Relaxed structures from a DFT study of AlCl3 adsorbed on bare Cu(110)

They can include metastable forms and reference structures, such as a clean host or a free molecule. Learned potentials proposed many of the starting structures, and made any amorphous part.

A slab (AlCl3Cu72), relaxed in r2SCAN+rVV10 with the first 24 atoms held:
76
Lattice="10.07 0 0 0 10.6809 0 0 0 27" pbc="T T F"
Cu 1.259 1.78 5
Cu 3.776 1.78 5
Cu 6.294 1.78 5
Cu 8.811 1.78 5
Cu 1.259 5.34 5
Cu 3.776 5.34 5
Cu 6.294 5.34 5
Cu 8.811 5.34 5
Cu 1.259 8.901 5
Cu 3.776 8.901 5
Cu 6.294 8.901 5
Cu 8.811 8.901 5
Cu 0 0 6.259
Cu 2.518 0 6.259
Cu 5.035 0 6.259
Cu 7.553 0 6.259
Cu 0 3.56 6.259
Cu 2.518 3.56 6.259
Cu 5.035 3.56 6.259
Cu 7.553 3.56 6.259
Cu 0 7.121 6.259
Cu 2.518 7.121 6.259
Cu 5.035 7.121 6.259
Cu 7.553 7.121 6.259
Cu 1.262 1.776 7.511
Cu 3.775 1.782 7.498
Cu 6.295 1.774 7.506
Cu 8.815 1.773 7.503
Cu 1.257 5.346 7.507
Cu 3.775 5.348 7.507
Cu 6.298 5.343 7.49
Cu 8.814 5.34 7.501
Cu 1.255 8.903 7.501
Cu 3.783 8.898 7.495
Cu 6.303 8.904 7.504
Cu 8.806 8.909 7.521
Cu 5.033 3.574 8.737
Cu 2.518 10.671 8.744
Cu 7.561 0.018 8.823
Cu 0.015 3.564 8.753
Cu 2.517 3.569 8.75
Cu 7.553 3.558 8.754
Cu 0.001 7.125 8.759
Cu 2.51 7.122 8.755
Cu 5.046 7.123 8.761
Cu 7.557 7.112 8.777
Cu 5.044 10.676 8.761
Cu 10.063 10.678 8.797
Cu 3.788 1.776 9.983
Cu 6.305 1.783 10.034
Cu 8.808 1.793 10.027
Cu 6.288 5.338 10.026
Cu 8.826 5.334 10.041
Cu 3.769 8.892 10.024
Cu 6.326 8.916 10.041
Cu 1.248 1.778 10.053
Cu 1.284 5.315 10.072
Cu 3.776 5.345 10.06
Cu 1.251 8.917 10.052
Cu 8.786 8.909 10.078
Cu 2.518 0.024 11.189
Cu 10.065 0.017 11.248
Cu 2.555 3.51 11.242
Cu 0.008 3.558 11.193
Cu 5.048 3.579 11.2
Cu 7.556 3.584 11.18
Cu 0.027 7.106 11.173
Cu 2.519 7.128 11.189
Cu 5.028 7.125 11.2
Cu 7.567 7.07 11.237
Cu 5.049 10.621 11.204
Al 7.123 9.498 12.28
Cu 3.897 1.772 12.353
Cl 8.904 10.464 13.205
Cl 6.921 7.579 13.447
Cl 5.555 0.071 13.495

A slab (AlCl3Cu72), relaxed in rev-vdW-DF2 with the first 24 atoms held:
76
Lattice="10.204 0 0 0 10.8229 0 0 0 27.3591" pbc="T T F"
Cu 1.276 1.804 5.066
Cu 3.826 1.804 5.066
Cu 6.378 1.804 5.066
Cu 8.928 1.804 5.066
Cu 1.276 5.411 5.066
Cu 3.826 5.411 5.066
Cu 6.378 5.411 5.066
Cu 8.928 5.411 5.066
Cu 1.276 9.019 5.066
Cu 3.826 9.019 5.066
Cu 6.378 9.019 5.066
Cu 8.928 9.019 5.066
Cu 0 0 6.342
Cu 2.551 0 6.342
Cu 5.102 0 6.342
Cu 7.653 0 6.342
Cu 0 3.607 6.342
Cu 2.551 3.607 6.342
Cu 5.102 3.607 6.342
Cu 7.653 3.607 6.342
Cu 0 7.216 6.342
Cu 2.551 7.216 6.342
Cu 5.102 7.216 6.342
Cu 7.653 7.216 6.342
Cu 1.274 1.804 7.61
Cu 3.833 1.805 7.606
Cu 6.38 1.806 7.632
Cu 8.921 1.799 7.609
Cu 1.275 5.404 7.612
Cu 3.826 5.405 7.601
Cu 6.374 5.403 7.595
Cu 8.932 5.409 7.589
Cu 1.277 9.022 7.606
Cu 3.826 9.021 7.606
Cu 6.378 9.023 7.594
Cu 8.928 9.023 7.599
Cu 5.108 0.003 8.868
Cu 2.555 3.603 8.874
Cu 5.101 3.602 8.912
Cu 7.656 3.611 8.887
Cu 10.194 3.6 8.885
Cu 0.009 7.223 8.855
Cu 2.551 7.213 8.861
Cu 5.093 7.211 8.856
Cu 7.653 7.212 8.852
Cu 2.551 10.821 8.87
Cu 7.648 10.817 8.909
Cu 10.202 10.818 8.872
Cu 8.95 5.443 10.142
Cu 1.27 1.796 10.193
Cu 3.815 1.798 10.171
Cu 8.93 1.781 10.189
Cu 1.277 5.424 10.188
Cu 3.818 5.415 10.179
Cu 6.364 5.419 10.16
Cu 1.282 9.009 10.186
Cu 3.823 9.009 10.187
Cu 6.369 8.991 10.15
Cu 8.931 9.005 10.175
Cu 6.392 1.818 10.272
Cu 0.017 3.622 11.345
Cu 2.526 3.616 11.331
Cu 7.698 3.701 11.342
Cu 0.002 7.222 11.343
Cu 2.553 7.214 11.348
Cu 5.098 7.209 11.339
Cu 7.652 7.205 11.327
Cu 0.014 10.796 11.336
Cu 2.552 10.81 11.344
Cu 5.087 10.804 11.325
Cu 5.06 3.64 11.417
Cu 7.652 10.747 11.409
Al 6.611 1.929 12.804
Cl 8.242 3.289 13.611
Cl 4.811 2.848 13.724
Cl 7.095 0.007 13.798

A slab (AlCl3Cu72), relaxed in vdW-DF2 with the first 24 atoms held:
76
Lattice="10.6168 0 0 0 11.2608 0 0 0 28.4661" pbc="T T F"
Cu 1.327 1.877 5.271
Cu 3.981 1.877 5.271
Cu 6.636 1.877 5.271
Cu 9.289 1.877 5.271
Cu 1.327 5.63 5.271
Cu 3.981 5.63 5.271
Cu 6.636 5.63 5.271
Cu 9.289 5.63 5.271
Cu 1.327 9.384 5.271
Cu 3.981 9.384 5.271
Cu 6.636 9.384 5.271
Cu 9.289 9.384 5.271
Cu 0 0 6.599
Cu 2.655 0 6.599
Cu 5.308 0 6.599
Cu 7.963 0 6.599
Cu 0 3.753 6.599
Cu 2.655 3.753 6.599
Cu 5.308 3.753 6.599
Cu 7.963 3.753 6.599
Cu 0 7.508 6.599
Cu 2.655 7.508 6.599
Cu 5.308 7.508 6.599
Cu 7.963 7.508 6.599
Cu 1.326 1.878 7.921
Cu 3.986 1.882 7.917
Cu 6.638 1.88 7.916
Cu 9.285 1.873 7.92
Cu 1.328 5.632 7.922
Cu 3.985 5.628 7.921
Cu 6.627 5.632 7.914
Cu 9.295 5.638 7.912
Cu 1.331 9.386 7.921
Cu 3.98 9.386 7.922
Cu 6.64 9.388 7.92
Cu 9.286 9.389 7.922
Cu 2.655 0.001 9.218
Cu 2.656 3.758 9.222
Cu 7.966 3.769 9.19
Cu 10.61 3.758 9.225
Cu 0.006 7.524 9.218
Cu 2.657 7.5 9.22
Cu 5.305 7.515 9.22
Cu 7.961 7.511 9.221
Cu 0.002 11.251 9.217
Cu 5.311 11.257 9.214
Cu 5.313 3.759 9.287
Cu 7.962 11.255 9.283
Cu 1.325 1.881 10.615
Cu 3.977 1.894 10.605
Cu 6.634 1.876 10.579
Cu 9.306 1.853 10.587
Cu 1.319 5.63 10.625
Cu 3.99 5.611 10.632
Cu 6.637 5.621 10.61
Cu 9.297 5.646 10.594
Cu 1.333 9.369 10.622
Cu 3.976 9.367 10.62
Cu 6.639 9.388 10.625
Cu 9.284 9.392 10.634
Cu 8.015 3.739 11.747
Cu 5.271 11.255 11.746
Cu 2.655 0.002 11.776
Cu 10.602 3.748 11.801
Cu 2.623 3.756 11.774
Cu 2.658 7.489 11.784
Cu 5.314 7.5 11.78
Cu 7.961 7.498 11.783
Cu 10.613 7.509 11.787
Cu 0.034 11.251 11.766
Cu 5.312 3.742 11.896
Cu 7.955 11.259 11.871
Al 7.641 2.942 14.018
Cl 7.852 0.707 14.245
Cl 5.465 3.381 14.369
Cl 8.897 3.933 15.443
